Relaxed crystal structures

Al2SnO5 (C2/c), relaxed in r2SCAN:
{"group": "C2/c", "cell": {"a": 9.568, "b": 5.103, "c": 7.004, "beta": 110.89}, "sites": [["Sn", "4a", 0, 0, 0], ["Al", "8f", 0.13, 0.5095, 0.2151], ["O", "4e", 0, 0.2187, 0.25], ["O", "8f", 0.0828, 0.3563, 0.9429], ["O", "8f", 0.1972, 0.8334, 0.1685]]}

AlSnO2(BO3) (Cmc21), relaxed in r2SCAN:
{"group": "Cmc2_1", "cell": {"a": 3.069, "b": 8.511, "c": 12.423}, "sites": [["Sn", "4a", 0, 0.2275, 0.097], ["Al", "4a", 0, 0.2303, 0.3938], ["B", "4a", 0, 0.5018, 0.2553], ["O", "4a", 0, 0.3404, 0.2541], ["O", "4a", 0, 0.5792, 0.1547], ["O", "4a", 0, 0.5934, 0.3438], ["O", "4a", 0, 0.855, 0.0412], ["O", "4a", 0, 0.8405, 0.4411]]}

Li2NiSnO4 (P2/m), relaxed in r2SCAN:
{"group": "P2/m", "cell": {"a": 5.2, "b": 3.068, "c": 5.153, "beta": 108.73}, "sites": [["Sn", "1a", 0, 0, 0], ["Ni", "1e", 0.5, 0.5, 0], ["Li", "1f", 0, 0.5, 0.5], ["Li", "1g", 0.5, 0, 0.5], ["O", "2m", 0.2536, 0, 0.7711], ["O", "2n", 0.7622, 0.5, 0.7627]]}

Al2SnO5 (Cm), relaxed in r2SCAN:
{"group": "Cm", "cell": {"a": 13.803, "b": 2.964, "c": 4.799, "beta": 98}, "sites": [["Sn", "2a", 0, 0, 0], ["Al", "2a", 0.6446, 0, 0.5705], ["Al", "2a", 0.3474, 0, 0.4409], ["O", "2a", 0.1141, 0, 0.7373], ["O", "2a", 0.8945, 0, 0.2506], ["O", "2a", 0.576, 0, 0.2268], ["O", "2a", 0.4381, 0, 0.7517], ["O", "2a", 0.7674, 0, 0.5248]]}

Al2SnO5 (Cm), relaxed in HSEsol:
{"group": "Cm", "cell": {"a": 13.715, "b": 2.947, "c": 4.773, "beta": 97.63}, "sites": [["Sn", "2a", 0, 0, 0], ["Al", "2a", 0.6438, 0, 0.5671], ["Al", "2a", 0.3479, 0, 0.4437], ["O", "2a", 0.1125, 0, 0.7339], ["O", "2a", 0.8961, 0, 0.2551], ["O", "2a", 0.5762, 0, 0.2229], ["O", "2a", 0.4374, 0, 0.7562], ["O", "2a", 0.7671, 0, 0.5248]]}

GaAlSnO5 (Cm), relaxed in r2SCAN:
{"group": "Cm", "cell": {"a": 14.007, "b": 2.993, "c": 4.845, "beta": 98.96}, "sites": [["Sn", "2a", 0, 0, 0], ["Ga", "2a", 0.6489, 0, 0.5798], ["Al", "2a", 0.3513, 0, 0.4347], ["O", "2a", 0.117, 0, 0.7637], ["O", "2a", 0.8963, 0, 0.2467], ["O", "2a", 0.5735, 0, 0.2261], ["O", "2a", 0.4401, 0, 0.7495], ["O", "2a", 0.7733, 0, 0.5173]]}

Al2SnO5 (P2/m), relaxed in r2SCAN:
{"group": "P2/m", "cell": {"a": 6.74, "b": 2.855, "c": 4.885, "beta": 100.25}, "sites": [["Sn", "1a", 0, 0, 0], ["Al", "2n", 0.3093, 0.5, 0.5785], ["O", "2m", 0.2233, 0, 0.7591], ["O", "2n", 0.1488, 0.5, 0.2451], ["O", "1g", 0.5, 0, 0.5]]}

Al2SnO5 (P2/m), relaxed in r2SCAN:
{"group": "P2/m", "cell": {"a": 4.664, "b": 3.096, "c": 7.257, "beta": 94.8}, "sites": [["Al", "2m", 0.4447, 0, 0.7248], ["Sn", "1b", 0, 0.5, 0], ["O", "1g", 0.5, 0, 0.5], ["O", "2m", 0.2243, 0, 0.1277], ["O", "2n", 0.2836, 0.5, 0.7943]]}

BeSnSiO5 (P21/m), relaxed in r2SCAN:
{"group": "P2_1/m", "cell": {"a": 4.574, "b": 6.002, "c": 6.864, "beta": 94.35}, "sites": [["Sn", "2a", 0, 0, 0], ["Si", "2e", 0.5501, 0.25, 0.2829], ["Be", "2e", 0.4728, 0.25, 0.7199], ["O", "2e", 0.4957, 0.25, 0.5034], ["O", "2e", 0.2318, 0.25, 0.1431], ["O", "2e", 0.7824, 0.25, 0.8598], ["O", "4f", 0.6994, 0.0119, 0.2133]]}

Al2SnO5 (Pbam), relaxed in r2SCAN:
{"group": "Pbam", "cell": {"a": 7.874, "b": 8.062, "c": 3.097}, "sites": [["Sn", "2a", 0, 0, 0], ["Al", "4h", 0.1376, 0.3416, 0.5], ["O", "4h", 0.3533, 0.4154, 0.5], ["O", "4g", 0.1257, 0.2254, 0], ["O", "2d", 0, 0.5, 0.5]]}
